Relaxed point defects in BiRb3S3 (P213)

Each is one defect in a periodic cell, named by the atoms that it adds and removes. Nearby atoms may have rearranged, and its site needn't be the most stable one. Unless it was free, the lattice is the bulk crystal's, which may come from another functional.

One S vacancy (Bi8Rb24S23, charge +2), loosely relaxed in r2SCAN:
55
Lattice="9.8987 9.8987 0 9.8987 0 -9.8987 0 9.8987 -9.8987" pbc="T T T"
Rb 10.608 10.496 -19.194
Bi 16.774 17.452 -17.66
S 16.035 14.838 -17.298
S 13.475 10.921 -17.063
Bi 13.464 13.416 -16.969
Rb 10.552 9.127 -15.581
Rb 19.155 15.369 -15.498
S 7.3 8.371 -15.329
S 12.369 16.219 -14.477
Rb 14.299 9.345 -14.275
Rb 14.191 19.148 -14.212
Rb 15.569 15.537 -14.043
S 15.28 12.343 -13.332
Rb 11.853 13.048 -12.83
Bi 7.662 11.94 -12.727
Bi 17.702 12.05 -12.634
S 8.495 14.328 -12.508
S 8.514 4.589 -12.432
S 11.337 9.567 -12.443
Bi 12.039 7.13 -12.169
Bi 12.032 16.945 -12.037
Rb 8.1 8.098 -11.657
S 14.457 7.413 -11.43
S 4.535 7.376 -11.273
Rb 14.217 10.58 -10.589
Rb 5.544 14.271 -10.609
Rb 4.245 10.596 -10.497
Rb 15.477 14.226 -10.478
S 7.419 11.29 -10.292
S 17.453 11.391 -10.169
S 12.401 13.376 -9.53
Rb 10.484 10.487 -9.363
S 12.421 3.848 -9.295
Rb 9.198 4.365 -9.322
Rb 9.161 14.057 -9.281
S 9.27 17.286 -8.504
S 9.493 7.479 -8.448
Rb 12.887 7.061 -8.266
Rb 3.249 6.499 -8.122
Bi 7.073 7.66 -7.723
S 6.509 5.187 -7.43
S 13.349 10.246 -7.395
Bi 12.656 12.67 -7.101
Rb 6.438 1.749 -6.762
Rb 6.985 11.514 -6.673
S 10.243 12.366 -6.426
Rb 9.335 5.565 -5.55
Rb 10.58 9.192 -5.606
S 7.406 8.336 -5.301
S 2.427 6.467 -4.723
Rb 5.615 5.587 -4.282
S 5.217 2.399 -3.461
Rb 1.806 3.179 -3.282
S 11.334 9.479 -2.395
Rb 8.075 8.109 -1.848

One S vacancy (Bi8Rb24S23, charge -2), loosely relaxed in r2SCAN:
55
Lattice="9.8987 9.8987 0 9.8987 0 -9.8987 0 9.8987 -9.8987" pbc="T T T"
Rb 10.554 10.423 -19.308
Bi 17.087 17.714 -17.653
S 16.339 15.318 -17.349
Bi 12.633 12.621 -17.055
Rb 10.598 9.334 -15.519
Rb 19.219 15.451 -15.441
S 7.419 8.498 -15.218
S 12.446 16.284 -14.729
Rb 14.265 9.257 -14.287
Rb 14.203 19.116 -14.187
Rb 15.57 15.504 -14.135
S 15.211 12.266 -13.326
Rb 11.806 12.911 -12.979
Bi 17.645 11.927 -12.649
S 8.476 4.444 -12.481
Bi 7.576 12.707 -12.443
S 9.539 15.186 -12.356
S 11.418 9.507 -12.32
Bi 11.934 16.789 -12.255
Bi 12.06 7.06 -12.054
Rb 7.95 8.664 -11.842
S 4.686 7.328 -11.367
S 14.499 7.323 -11.343
Rb 4.257 10.502 -10.624
Rb 14.197 10.517 -10.526
Rb 15.477 14.248 -10.493
Rb 5.266 14.123 -10.256
S 17.368 11.332 -10.176
S 7.409 11.454 -10.097
S 12.162 3.395 -9.628
S 12.446 13.341 -9.507
Rb 9.128 4.302 -9.328
Rb 10.441 10.546 -9.309
Rb 9.212 14.241 -9.25
S 9.524 7.449 -8.51
Rb 3.166 6.772 -8.274
S 9.646 17.391 -8.323
Rb 13.073 6.641 -8.09
Bi 7.087 7.661 -7.801
S 6.471 5.203 -7.398
S 3.429 10.125 -7.426
S 13.369 10.194 -7.371
Bi 12.719 12.646 -7.073
Rb 6.525 11.727 -6.812
Rb 6.546 1.74 -6.421
S 10.288 12.407 -6.385
Rb 10.55 9.179 -5.7
Rb 9.414 5.467 -5.625
S 7.372 8.397 -5.384
S 2.452 6.438 -4.604
Rb 5.625 5.579 -4.196
S 5.067 2.405 -3.536
Rb 1.791 3.042 -3.151
S 11.175 9.385 -2.52
Rb 8.081 8.107 -1.808

One S vacancy (Bi8Rb24S23, charge +1, atomic moments summing to 0.6 μB), loosely relaxed in r2SCAN:
55
Lattice="9.8987 9.8987 0 9.8987 0 -9.8987 0 9.8987 -9.8987" pbc="T T T"
Rb 10.545 10.482 -19.285
Bi 17.033 17.697 -17.677
S 16.297 15.285 -17.365
Bi 13.003 12.683 -17.008
Rb 10.61 9.159 -15.539
Rb 19.18 15.458 -15.477
S 7.41 8.551 -15.255
S 12.347 16.257 -14.479
Rb 14.297 9.3 -14.245
Rb 15.552 15.549 -14.169
Rb 14.231 19.167 -14.25
S 15.215 12.35 -13.365
Rb 11.84 13.107 -12.826
Bi 7.684 11.995 -12.687
Bi 17.646 12.058 -12.672
S 8.476 14.402 -12.462
S 8.448 4.595 -12.44
S 11.371 9.591 -12.384
Bi 12.04 7.146 -12.075
Bi 12.033 16.988 -12.055
Rb 8.097 8.119 -11.712
S 14.468 7.391 -11.362
S 4.561 7.376 -11.348
Rb 4.251 10.56 -10.579
Rb 14.181 10.572 -10.568
Rb 5.515 14.244 -10.475
Rb 15.447 14.257 -10.471
S 7.417 11.345 -10.247
S 17.384 11.391 -10.219
S 12.392 13.409 -9.503
S 12.364 3.497 -9.438
Rb 9.207 4.331 -9.329
Rb 10.471 10.497 -9.33
Rb 9.184 14.182 -9.235
S 9.539 7.449 -8.457
S 9.572 17.378 -8.453
Rb 3.154 6.707 -8.113
Rb 13.07 6.784 -8.101
Bi 7.11 7.666 -7.743
S 6.516 5.204 -7.418
S 3.405 10.202 -7.378
S 13.319 10.266 -7.391
Bi 12.633 12.699 -7.075
Rb 6.43 1.766 -6.749
Rb 6.851 11.67 -6.733
S 10.207 12.403 -6.408
Rb 10.58 9.207 -5.657
Rb 9.337 5.555 -5.55
S 7.413 8.389 -5.326
S 2.43 6.427 -4.603
Rb 5.62 5.613 -4.253
S 5.252 2.432 -3.464
Rb 1.79 3.171 -3.204
S 11.348 9.517 -2.476
Rb 8.094 8.09 -1.812

One S vacancy (Bi8Rb24S23, charge -1, atomic moments summing to 0.5 μB), relaxed in r2SCAN:
55
Lattice="9.8987 9.8987 0 9.8987 0 -9.8987 0 9.8987 -9.8987" pbc="T T T"
Rb 10.568 10.473 -19.283
Bi 17.09 17.698 -17.67
S 16.337 15.297 -17.385
Bi 12.65 12.651 -17.069
Rb 10.601 9.341 -15.532
Rb 19.219 15.474 -15.438
S 7.423 8.494 -15.23
S 12.349 16.261 -14.546
Rb 14.282 9.306 -14.281
Rb 15.53 15.496 -14.196
Rb 14.231 19.152 -14.236
S 15.212 12.322 -13.312
Rb 11.74 13.077 -12.886
Bi 17.647 12.056 -12.644
Bi 7.607 12.243 -12.563
S 8.43 4.601 -12.417
S 8.669 14.695 -12.405
S 11.416 9.558 -12.336
Bi 12.097 7.12 -12.056
Bi 11.989 16.933 -12.109
Rb 8.115 8.259 -11.739
S 4.53 7.346 -11.378
S 14.528 7.376 -11.342
Rb 4.261 10.568 -10.61
Rb 14.196 10.56 -10.545
Rb 15.456 14.264 -10.466
Rb 5.502 14.182 -10.449
S 17.388 11.377 -10.192
S 7.439 11.234 -10.103
S 12.33 3.444 -9.666
S 12.418 13.387 -9.509
Rb 9.233 4.276 -9.288
Rb 10.493 10.503 -9.285
Rb 9.2 14.152 -9.202
S 9.578 7.426 -8.467
S 9.642 17.368 -8.397
Rb 13.096 6.594 -8.09
Rb 3.157 6.768 -8.108
Bi 7.141 7.715 -7.78
S 6.479 5.257 -7.435
S 3.427 10.153 -7.428
S 13.359 10.225 -7.382
Bi 12.691 12.67 -7.063
Rb 6.517 11.72 -6.821
Rb 6.517 1.752 -6.646
S 10.269 12.42 -6.364
Rb 10.575 9.207 -5.683
Rb 9.345 5.476 -5.601
S 7.413 8.42 -5.356
S 2.467 6.46 -4.6
Rb 5.674 5.626 -4.234
S 5.119 2.449 -3.634
Rb 1.821 3.165 -3.15
S 11.292 9.465 -2.497
Rb 8.111 8.071 -1.794

One Rb vacancy (Bi8Rb23S24, charge -1), relaxed in r2SCAN:
55
Lattice="9.8987 9.8987 0 9.8987 0 -9.8987 0 9.8987 -9.8987" pbc="T T T"
Rb 10.492 10.492 -19.206
Bi 16.998 17.619 -17.777
S 16.296 15.205 -17.331
Bi 12.687 12.686 -17.018
S 10.255 12.403 -16.328
Rb 10.535 9.221 -15.517
S 7.333 8.523 -15.41
Rb 19.173 15.499 -15.436
S 12.367 16.299 -14.494
Rb 14.295 9.312 -14.286
Rb 14.269 19.171 -14.197
Rb 15.628 15.63 -14.07
S 15.202 12.369 -13.403
Rb 11.744 13.066 -13.065
Bi 17.618 11.928 -12.704
Bi 7.728 12.024 -12.561
S 8.526 4.396 -12.473
S 11.527 9.704 -12.43
S 8.443 14.473 -12.391
Bi 12.007 7.243 -12.075
Bi 11.926 17 -12.078
S 14.455 7.4 -11.356
S 4.396 7.326 -11.274
Rb 4.287 10.532 -10.586
Rb 14.172 10.592 -10.57
Rb 5.517 14.288 -10.49
Rb 15.5 14.262 -10.526
S 17.341 11.305 -10.24
S 7.378 11.518 -10.105
S 12.399 3.47 -9.552
S 12.413 13.356 -9.566
Rb 10.401 10.394 -9.405
Rb 9.217 4.284 -9.271
Rb 9.234 14.168 -9.207
S 9.566 17.335 -8.495
S 9.706 7.37 -8.28
Rb 3.155 6.731 -8.089
Rb 13.061 6.733 -8.066
Bi 7.248 7.727 -7.787
S 6.436 5.326 -7.472
S 13.365 10.24 -7.384
S 3.474 10.254 -7.4
Bi 12.675 12.672 -7.133
Rb 6.731 1.814 -6.744
Rb 6.738 11.74 -6.737
S 10.244 12.414 -6.438
Rb 10.602 9.232 -5.63
Rb 9.313 5.516 -5.509
S 7.412 8.446 -5.34
S 2.429 6.441 -4.582
Rb 5.633 5.636 -4.269
S 5.324 2.432 -3.468
Rb 1.814 3.162 -3.172
S 11.314 9.567 -2.459
Rb 8.094 8.086 -1.816

One Bi vacancy (Bi7Rb24S24, charge -3), loosely relaxed in r2SCAN:
55
Lattice="9.8987 9.8987 0 9.8987 0 -9.8987 0 9.8987 -9.8987" pbc="T T T"
Rb 11.013 10.987 -18.695
Bi 17.034 17.627 -17.614
S 16.356 15.182 -17.388
S 9.629 12.296 -15.799
Rb 10.632 9.217 -15.462
Rb 19.218 15.44 -15.431
S 7.385 8.345 -15.171
S 12.31 16.352 -14.517
Rb 14.265 19.219 -14.255
Rb 14.173 9.218 -14.235
Rb 15.495 15.498 -14.203
S 15.179 12.314 -13.344
Rb 11.705 13 -13.306
Bi 7.95 12.17 -12.938
Bi 17.625 12.084 -12.666
S 8.35 4.628 -12.412
S 8.52 14.626 -12.419
S 11.393 9.41 -12.267
Bi 12.088 17.032 -12.071
Bi 12.158 6.869 -11.851
Rb 8.172 8.167 -11.616
S 4.632 7.384 -11.452
S 14.612 7.378 -11.28
Rb 14.158 10.535 -10.597
Rb 4.334 10.646 -10.586
Rb 5.564 14.171 -10.583
Rb 15.447 14.266 -10.475
S 7.537 11.393 -10.392
S 12.306 3.968 -10.172
S 17.43 11.366 -10.239
S 12.397 13.339 -9.583
Rb 10.465 10.458 -9.335
Rb 9.203 14.159 -9.269
Rb 9.225 4.324 -9.159
S 9.421 7.527 -8.409
S 9.567 17.43 -8.424
Rb 12.978 6.478 -8.099
Rb 3.027 6.621 -8.068
Bi 6.85 7.954 -7.629
S 6.196 5.464 -7.459
S 4.054 9.592 -7.509
S 13.345 10.236 -7.396
Bi 12.66 12.669 -7.143
Rb 6.634 1.832 -6.867
Rb 6.517 11.712 -6.807
S 10.224 12.401 -6.461
Rb 9.212 5.565 -5.632
Rb 10.538 9.201 -5.646
S 7.382 8.524 -5.174
S 2.432 6.214 -4.439
Rb 5.67 5.676 -4.225
S 5.464 2.436 -3.696
Rb 1.828 3.036 -3.273
S 11.373 9.562 -2.365
Rb 8.182 8.176 -1.724

One Bi vacancy (Bi7Rb24S24, charge -2, atomic moments summing to 0.6 μB), relaxed in r2SCAN:
55
Lattice="9.8987 9.8987 0 9.8987 0 -9.8987 0 9.8987 -9.8987" pbc="T T T"
Rb 10.789 10.893 -18.885
Bi 17.046 17.655 -17.609
S 16.375 15.213 -17.376
S 9.743 12.311 -15.978
Rb 10.519 9.238 -15.428
Rb 19.22 15.442 -15.411
S 7.371 8.361 -15.155
S 12.314 16.337 -14.516
Rb 14.239 19.211 -14.259
Rb 14.213 9.253 -14.215
Rb 15.505 15.521 -14.176
S 15.213 12.333 -13.387
Rb 11.685 13.001 -13.405
Bi 7.892 12.155 -12.847
Bi 17.651 12.092 -12.678
S 8.37 4.643 -12.39
S 8.504 14.607 -12.426
S 11.374 9.433 -12.281
Bi 12.052 17.016 -12.073
Bi 12.135 6.96 -11.933
Rb 8.069 8.177 -11.657
S 4.589 7.409 -11.428
S 14.58 7.399 -11.313
Rb 14.162 10.564 -10.592
Rb 4.287 10.708 -10.634
Rb 5.558 14.225 -10.565
Rb 15.456 14.286 -10.486
S 7.508 11.419 -10.371
S 17.409 11.384 -10.247
S 12.346 3.827 -10.057
S 12.418 13.334 -9.562
Rb 10.461 10.495 -9.35
Rb 9.232 14.192 -9.274
Rb 9.252 4.317 -9.143
S 9.237 7.604 -8.464
S 9.595 17.443 -8.398
Rb 13.052 6.353 -8.102
Rb 3.033 6.588 -8.115
S 4.498 9.442 -7.581
Bi 6.794 7.89 -7.497
S 6.149 5.426 -7.407
S 13.31 10.189 -7.407
Bi 12.665 12.632 -7.125
Rb 6.694 1.776 -6.786
Rb 6.722 11.799 -6.813
S 10.213 12.399 -6.457
Rb 9.234 5.529 -5.611
Rb 10.541 9.196 -5.638
S 7.397 8.47 -5.094
S 2.447 6.311 -4.503
Rb 5.645 5.635 -4.187
S 5.437 2.427 -3.647
Rb 1.799 3.134 -3.204
S 11.344 9.552 -2.388
Rb 8.173 8.17 -1.694

One interstitial S atom (Bi8Rb24S25, charge -2), loosely relaxed in r2SCAN:
57
Lattice="9.8987 9.8987 0 9.8987 0 -9.8987 0 9.8987 -9.8987" pbc="T T T"
Rb 10.46 10.48 -19.181
Bi 16.921 17.566 -17.715
S 16.294 15.117 -17.34
Bi 12.704 12.531 -16.877
S 10.229 12.325 -16.284
Rb 10.567 9.124 -15.542
Rb 19.178 15.455 -15.433
S 7.343 8.431 -15.28
S 12.315 16.316 -14.474
Rb 14.374 9.442 -14.318
Rb 15.507 15.561 -14.173
Rb 14.246 19.188 -14.226
S 15.075 12.397 -13.356
Rb 11.7 13.109 -13.027
Bi 17.502 11.976 -12.691
Bi 7.808 11.954 -12.614
S 8.31 4.46 -12.451
Bi 12.515 7.504 -12.448
S 11.202 9.929 -12.423
S 8.512 14.396 -12.395
Bi 12.042 16.99 -12.035
Rb 8.446 7.999 -11.628
S 4.576 7.355 -11.352
S 14.937 7.495 -11.092
S 11.105 6.146 -10.99
Rb 4.291 10.536 -10.567
Rb 14.109 10.619 -10.524
Rb 5.533 14.242 -10.515
Rb 15.441 14.255 -10.435
S 7.456 11.342 -10.161
S 17.31 11.373 -10.217
S 12.483 3.329 -9.364
S 12.394 13.459 -9.439
Rb 10.53 10.456 -9.289
Rb 9.24 4.277 -9.207
Rb 9.204 14.145 -9.208
S 9.471 17.332 -8.504
Rb 13.005 6.689 -8.363
S 9.359 7.515 -8.286
Rb 3.141 6.73 -8.133
Bi 6.982 7.738 -7.571
S 6.403 5.255 -7.366
S 3.482 10.101 -7.386
S 13.358 10.327 -7.312
Bi 12.59 12.758 -6.988
Rb 6.781 11.739 -6.796
Rb 6.707 1.773 -6.706
S 10.132 12.382 -6.411
Rb 10.582 9.229 -5.588
Rb 9.306 5.495 -5.534
S 7.412 8.407 -5.144
S 2.512 6.134 -4.965
Rb 5.656 5.603 -4.175
S 5.376 2.384 -3.453
Rb 1.726 3.467 -2.989
S 11.386 9.534 -2.402
Rb 8.179 8.097 -1.791

One interstitial S atom (Bi8Rb24S25, charge -1, atomic moments summing to 0.6 μB), loosely relaxed in r2SCAN:
57
Lattice="9.8987 9.8987 0 9.8987 0 -9.8987 0 9.8987 -9.8987" pbc="T T T"
Rb 10.471 10.482 -19.178
Bi 16.956 17.59 -17.678
S 16.299 15.148 -17.347
Bi 12.713 12.533 -16.879
S 10.243 12.338 -16.254
Rb 10.565 9.155 -15.578
Rb 19.185 15.453 -15.413
S 7.365 8.425 -15.256
S 12.319 16.322 -14.48
Rb 14.376 9.428 -14.339
Rb 15.502 15.544 -14.17
Rb 14.247 19.193 -14.225
S 15.074 12.383 -13.353
Rb 11.698 13.121 -13.046
Bi 17.502 11.967 -12.693
Bi 7.777 11.988 -12.638
S 8.32 4.452 -12.44
Bi 12.451 7.471 -12.403
S 11.323 9.84 -12.439
S 8.487 14.421 -12.383
Bi 12.049 16.998 -12.042
Rb 8.345 7.971 -11.602
S 4.584 7.359 -11.356
S 14.818 7.505 -11.264
S 11.063 6.113 -10.973
Rb 4.287 10.539 -10.567
Rb 14.133 10.65 -10.532
Rb 5.521 14.237 -10.501
Rb 15.445 14.251 -10.447
S 7.467 11.338 -10.193
S 17.315 11.338 -10.223
S 12.393 13.426 -9.468
S 12.466 3.348 -9.363
Rb 10.523 10.448 -9.284
Rb 9.2 4.237 -9.171
Rb 9.208 14.143 -9.203
S 9.495 17.326 -8.472
Rb 12.966 6.662 -8.28
S 9.371 7.501 -8.293
Rb 3.161 6.728 -8.151
Bi 6.994 7.747 -7.571
S 6.376 5.272 -7.377
S 3.478 10.104 -7.397
S 13.365 10.305 -7.339
Bi 12.633 12.728 -7.029
Rb 6.791 11.735 -6.789
Rb 6.715 1.779 -6.707
S 10.186 12.401 -6.398
Rb 10.583 9.231 -5.584
Rb 9.303 5.507 -5.531
S 7.421 8.416 -5.146
S 2.544 6.312 -4.865
Rb 5.699 5.606 -4.202
S 5.35 2.413 -3.45
Rb 1.717 3.391 -2.988
S 11.38 9.539 -2.402
Rb 8.186 8.116 -1.786

One interstitial Rb atom (Bi8Rb25S24, charge +1), relaxed in r2SCAN:
57
Lattice="9.8987 9.8987 0 9.8987 0 -9.8987 0 9.8987 -9.8987" pbc="T T T"
Rb 10.478 10.524 -19.172
Bi 16.872 17.615 -17.341
S 16.215 15.172 -17.233
Bi 12.695 12.641 -16.966
S 10.259 12.316 -16.312
Rb 10.561 9.178 -15.529
Rb 19.2 15.422 -15.42
S 7.416 8.381 -14.967
Rb 14.226 9.297 -14.228
S 12.264 16.285 -14.197
Rb 14.265 19.224 -14.231
Rb 15.51 15.504 -14.056
S 15.206 12.325 -13.344
Rb 11.634 13.037 -13.046
Bi 7.672 11.956 -12.679
Bi 17.612 12.085 -12.591
S 8.42 14.375 -12.466
S 8.464 4.589 -12.407
S 11.301 9.576 -12.353
Bi 11.903 7.129 -12.067
Bi 12.387 17.076 -11.755
Rb 8.177 8.122 -11.64
S 14.302 7.388 -11.29
S 4.905 7.531 -11.294
Rb 17.157 8.526 -10.808
Rb 14 10.726 -10.59
Rb 4.307 10.669 -10.511
Rb 5.545 14.256 -10.471
Rb 15.433 14.321 -10.449
S 7.458 11.381 -10.217
S 17.265 11.576 -10.104
S 12.419 3.503 -9.479
S 12.366 13.51 -9.514
Rb 9.249 4.307 -9.265
Rb 10.48 10.556 -9.299
Rb 9.157 14.207 -9.195
S 9.605 7.476 -8.411
S 9.336 17.418 -8.398
Rb 13.025 6.702 -8.117
Rb 3.196 6.776 -7.936
Bi 7.15 7.784 -7.786
S 6.417 5.375 -7.427
S 3.493 10.218 -7.374
S 13.432 10.341 -7.393
Bi 12.691 12.764 -7.096
Rb 6.723 1.846 -6.706
Rb 6.727 11.72 -6.697
S 10.273 12.434 -6.394
Rb 9.326 5.36 -5.781
Rb 10.712 9.311 -5.719
S 7.406 8.528 -5.366
S 2.424 6.412 -4.569
Rb 5.608 5.648 -4.234
S 5.261 2.461 -3.469
Rb 1.827 3.164 -3.126
Rb 9.301 7.385 -3.121
S 11.54 9.556 -2.33

One interstitial Bi atom (Bi9Rb24S24, charge +3), loosely relaxed in r2SCAN:
57
Lattice="9.8987 9.8987 0 9.8987 0 -9.8987 0 9.8987 -9.8987" pbc="T T T"
Rb 10.598 10.324 -19.144
Bi 17.079 17.631 -17.624
S 16.319 15.223 -17.341
Bi 12.53 12.984 -16.893
S 10.248 12.499 -16.016
Rb 10.586 9.339 -15.681
Rb 19.274 15.437 -15.353
S 7.433 8.393 -15.172
S 12.35 16.293 -14.483
Rb 14.453 9.566 -14.377
Rb 15.544 15.561 -14.185
Rb 14.245 19.176 -14.208
S 15.903 12.395 -13.396
Rb 11.505 13.244 -12.891
Bi 7.73 12.124 -12.659
Bi 12.008 7.524 -12.614
S 11.493 9.97 -12.58
Bi 18.121 11.948 -12.42
S 8.314 14.561 -12.291
Bi 12.067 17.002 -12.057
S 8.84 4.722 -11.855
Rb 7.932 8.311 -11.842
S 14.175 7.303 -11.333
S 4.604 7.375 -11.35
Rb 14.202 10.549 -10.616
Rb 4.293 10.555 -10.572
Rb 15.409 14.195 -10.563
Bi 10.782 5.623 -10.39
Rb 5.425 14.199 -10.42
S 7.477 11.318 -10.261
S 17.41 11.042 -10.214
S 11.967 3.419 -9.608
S 12.386 13.293 -9.616
Rb 10.531 10.39 -9.349
Rb 9.201 14.099 -9.171
Rb 8.598 3.663 -8.598
S 9.611 7.018 -8.507
S 9.587 17.257 -8.393
Rb 3.012 6.603 -8.281
Rb 13.337 6.98 -7.86
Bi 6.978 7.546 -7.926
S 6.115 5.267 -7.416
S 13.396 10.258 -7.389
S 3.545 10.709 -7.365
Bi 12.723 12.708 -7.175
Rb 6.913 11.793 -6.832
Rb 6.543 1.591 -6.469
S 10.319 12.403 -6.399
S 7.409 8.441 -5.654
Rb 10.622 9.217 -5.654
Rb 9.234 5.629 -5.381
S 2.621 6.729 -5.023
Rb 5.593 5.681 -4.208
S 5.275 2.444 -3.418
Rb 2.012 2.951 -3.389
S 11.339 9.53 -2.449
Rb 8.168 7.916 -1.654

One interstitial Bi atom (Bi9Rb24S24, charge +2, atomic moments summing to 0.7 μB), loosely relaxed in r2SCAN:
57
Lattice="9.8987 9.8987 0 9.8987 0 -9.8987 0 9.8987 -9.8987" pbc="T T T"
Rb 10.597 10.396 -19.186
Bi 17.092 17.625 -17.623
S 16.329 15.215 -17.355
Bi 12.691 12.82 -17.021
S 10.346 12.435 -16.206
Rb 10.633 9.238 -15.562
Rb 19.22 15.429 -15.344
S 7.418 8.384 -15.16
S 12.344 16.313 -14.545
Rb 14.378 9.474 -14.285
Rb 15.52 15.574 -14.2
Rb 14.208 19.184 -14.213
S 15.685 12.402 -13.374
Rb 11.592 13.133 -13.005
Bi 7.768 12.088 -12.685
Bi 17.96 11.928 -12.49
S 11.403 9.748 -12.423
S 8.451 14.514 -12.413
Bi 12.194 7.32 -12.272
Bi 12.028 16.997 -12.106
S 8.757 4.619 -11.968
Rb 8.057 8.298 -11.774
S 4.558 7.393 -11.4
S 14.57 7.461 -11.362
Rb 4.316 10.556 -10.615
Rb 14.161 10.639 -10.627
Rb 15.385 14.304 -10.569
Rb 5.572 14.278 -10.506
S 17.371 10.988 -10.252
S 7.474 11.378 -10.269
Bi 10.49 5.357 -10.103
S 12.364 3.404 -9.708
S 12.392 13.38 -9.604
Rb 10.511 10.502 -9.329
Rb 9.217 14.151 -9.214
S 9.417 7.405 -8.564
Rb 8.285 3.56 -8.504
S 9.602 17.296 -8.379
Rb 3.012 6.741 -8.175
Rb 13.346 6.977 -8.016
Bi 6.923 7.812 -7.784
S 6.058 5.48 -7.433
S 13.384 10.288 -7.404
S 3.595 10.463 -7.395
Bi 12.715 12.747 -7.171
Rb 6.88 11.789 -6.784
Rb 6.503 1.462 -6.439
S 10.304 12.44 -6.421
Rb 10.608 9.245 -5.687
Rb 9.282 5.629 -5.553
S 7.426 8.489 -5.423
S 2.527 6.476 -4.768
Rb 5.652 5.683 -4.23
S 5.324 2.45 -3.469
Rb 2.017 3.098 -3.372
S 11.324 9.531 -2.48
Rb 8.148 7.932 -1.763

S in place of one Rb atom (Bi8Rb23S25, charge +1), loosely relaxed in r2SCAN:
56
Lattice="9.8987 9.8987 0 9.8987 0 -9.8987 0 9.8987 -9.8987" pbc="T T T"
Bi 16.872 18.023 -17.746
S 16.447 15.581 -17.543
Bi 12.742 12.731 -17.03
S 10.343 12.504 -16.227
Rb 10.688 9.354 -15.733
Rb 19.191 15.553 -15.484
S 7.477 8.656 -15.368
S 12.331 16.49 -14.37
Rb 15.571 15.577 -14.271
Rb 14.276 9.357 -14.203
Rb 14.359 19.218 -14.242
S 15.195 12.442 -13.431
Rb 11.653 12.927 -13.106
Bi 7.663 12.032 -12.668
Bi 17.617 12.082 -12.711
S 8.437 4.627 -12.432
S 11.272 9.592 -12.416
S 8.429 14.448 -12.41
Bi 11.967 7.172 -12.135
Bi 12.24 16.582 -11.883
Rb 8.145 8.095 -11.6
S 10.906 18.91 -11.549
S 14.371 7.423 -11.355
S 4.658 7.431 -11.337
Rb 14.102 10.659 -10.614
Rb 4.116 10.622 -10.488
Rb 5.567 14.287 -10.519
Rb 15.533 14.255 -10.466
S 17.314 11.29 -10.329
S 7.407 11.324 -10.235
S 12.485 3.561 -9.555
S 0.907 8.966 -9.481
S 12.433 13.464 -9.52
Rb 10.512 10.496 -9.31
Rb 9.224 14.05 -9.261
Rb 9.303 4.016 -9.228
S 9.502 17.396 -8.801
S 9.602 7.426 -8.415
Rb 12.972 6.729 -8.222
Rb 3.367 6.839 -8.013
Bi 7.174 7.738 -7.737
S 6.471 5.319 -7.431
S 13.414 10.271 -7.382
S 3.654 10.325 -7.31
Bi 12.746 12.725 -7.093
Rb 6.867 1.987 -6.753
Rb 6.766 11.618 -6.707
S 10.315 12.459 -6.371
Rb 10.592 9.26 -5.646
Rb 9.341 5.577 -5.51
S 7.43 8.46 -5.301
S 2.433 6.494 -4.666
Rb 5.605 5.625 -4.278
S 5.222 2.456 -3.445
Rb 1.785 3.407 -3.098
Rb 7.727 8.058 -1.893

S in place of one Rb atom (Bi8Rb23S25, charge +3), loosely relaxed in r2SCAN:
56
Lattice="9.8987 9.8987 0 9.8987 0 -9.8987 0 9.8987 -9.8987" pbc="T T T"
Bi 16.7 18.079 -17.608
S 16.418 15.633 -17.516
Bi 12.665 12.673 -17.043
S 10.254 12.453 -16.287
Rb 10.629 9.329 -15.696
Rb 19.191 15.557 -15.461
S 7.396 8.594 -15.247
Rb 14.281 9.32 -14.252
Rb 15.476 15.46 -14.228
Rb 14.252 19.185 -14.165
S 12.195 16.414 -14.058
S 15.64 12.187 -13.256
Rb 11.457 12.934 -13.112
Bi 18.088 12.101 -12.999
Bi 7.648 11.976 -12.612
S 8.599 4.568 -12.412
S 11.335 9.626 -12.395
S 8.403 14.397 -12.399
Bi 11.979 7.188 -12.152
Rb 8.191 8.184 -11.607
Bi 12.105 16.665 -11.609
S 14.398 7.399 -11.391
S 4.567 7.375 -11.21
Rb 14.114 10.578 -10.599
Rb 4.104 10.612 -10.48
Rb 15.555 14.235 -10.496
Rb 5.537 14.264 -10.487
S 17.971 10.792 -10.404
S 7.398 11.336 -10.173
S 12.437 3.501 -9.564
S 12.428 13.488 -9.541
Rb 10.503 10.514 -9.293
Rb 9.318 4.113 -9.177
Rb 9.196 14.128 -9.225
S 9.396 17.967 -9.004
S 9.628 7.409 -8.457
Rb 12.936 6.675 -8.344
Rb 3.432 6.836 -7.905
Bi 7.189 7.664 -7.811
S 6.496 5.235 -7.475
S 13.467 10.308 -7.366
S 3.528 10.261 -7.345
Bi 12.72 12.747 -7.091
Rb 6.7 11.48 -6.857
Rb 6.828 2.003 -6.47
S 10.284 12.45 -6.335
Rb 10.591 9.213 -5.675
Rb 9.318 5.547 -5.522
S 7.413 8.415 -5.391
S 2.421 6.507 -4.684
Rb 5.565 5.566 -4.329
S 5.219 2.41 -3.403
Rb 2.003 3.438 -3.09
Rb 7.762 7.758 -2.137
S 10.796 9.391 -1.811
S 9.889 9.885 -0.012
